Relaxed crystal structures

LuScAl2O6 (Pmc21), relaxed in r2SCANh:
{"group": "Pmc2_1", "cell": {"a": 7.246, "b": 5, "c": 5.271}, "sites": [["Sc", "2a", 0, 0.7326, 0.069], ["Lu", "2b", 0.5, 0.7694, 0.9342], ["Al", "4c", 0.2448, 0.7524, 0.4991], ["O", "2a", 0, 0.8678, 0.4558], ["O", "2b", 0.5, 0.6518, 0.5278], ["O", "4c", 0.1883, 0.4446, 0.3035], ["O", "4c", 0.2994, 0.055, 0.6974]]}

Lu2Sc2Hf3O12 (P-1), relaxed in r2SCAN:
{"group": "P-1", "cell": {"a": 6.261, "b": 6.319, "c": 6.112, "alpha": 99.6, "beta": 99.29, "gamma": 99.35}, "sites": [["Hf", "1a", 0, 0, 0], ["Hf", "2i", 0.1472, 0.3248, 0.61], ["Lu", "2i", 0.61, 0.1317, 0.3001], ["Sc", "2i", 0.3239, 0.6036, 0.1399], ["O", "2i", 0.3114, 0.9239, 0.0746], ["O", "2i", 0.1069, 0.3138, 0.938], ["O", "2i", 0.964, 0.1007, 0.3274], ["O", "2i", 0.4183, 0.5688, 0.8171], ["O", "2i", 0.8283, 0.4276, 0.5835], ["O", "2i", 0.5848, 0.815, 0.4203]]}

LuScAl2O6 (Ibca), relaxed in r2SCAN:
{"group": "Ibca", "cell": {"a": 12.046, "b": 12.006, "c": 11.918}, "sites": [["Sc", "8a", 0, 0, 0], ["Al", "8b", 0.25, 0.25, 0.25], ["Lu", "8c", 0.1258, 0, 0.25], ["Lu", "8d", 0.25, 0.1274, 0], ["Sc", "8e", 0, 0.25, 0.1281], ["Al", "8c", 0.3722, 0, 0.25], ["Al", "8d", 0.25, 0.3728, 0], ["Al", "8e", 0, 0.25, 0.373], ["O", "16f", 0.9684, 0.0627, 0.1584], ["O", "16f", 0.1573, 0.9685, 0.0604], ["O", "16f", 0.0592, 0.1598, 0.973], ["O", "16f", 0.8012, 0.2202, 0.1015], ["O", "16f", 0.0989, 0.7998, 0.2243], ["O", "16f", 0.2209, 0.1006, 0.8025]]}

Lu2ScAl5O12 (I41/acd), relaxed in r2SCAN:
{"group": "I4_1/acd", "origin": 2, "cell": {"a": 11.855, "c": 11.77}, "sites": [["Lu", "16e", 0.124, 0, 0.25], ["Sc", "8b", 0, 0.25, 0.125], ["Al", "8a", 0, 0.25, 0.375], ["Al", "16c", 0, 0, 0], ["Al", "16e", 0.3745, 0, 0.25], ["O", "32g", 0.0306, 0.0535, 0.6492], ["O", "32g", 0.0514, 0.1515, 0.974], ["O", "32g", 0.1492, 0.0299, 0.4467]]}

LuScAl2O6 (P21/m), relaxed in r2SCAN:
{"group": "P2_1/m", "cell": {"a": 5.28, "b": 7.264, "c": 5.015, "beta": 90.41}, "sites": [["Sc", "2e", 0.0661, 0.25, 0.9816], ["Lu", "2e", 0.5663, 0.25, 0.5176], ["Al", "2b", 0.5, 0, 0], ["Al", "2c", 0, 0, 0.5], ["O", "2e", 0.4539, 0.25, 0.0985], ["O", "2e", 0.9727, 0.25, 0.3817], ["O", "4f", 0.3005, 0.0514, 0.6957], ["O", "4f", 0.8062, 0.06, 0.807]]}
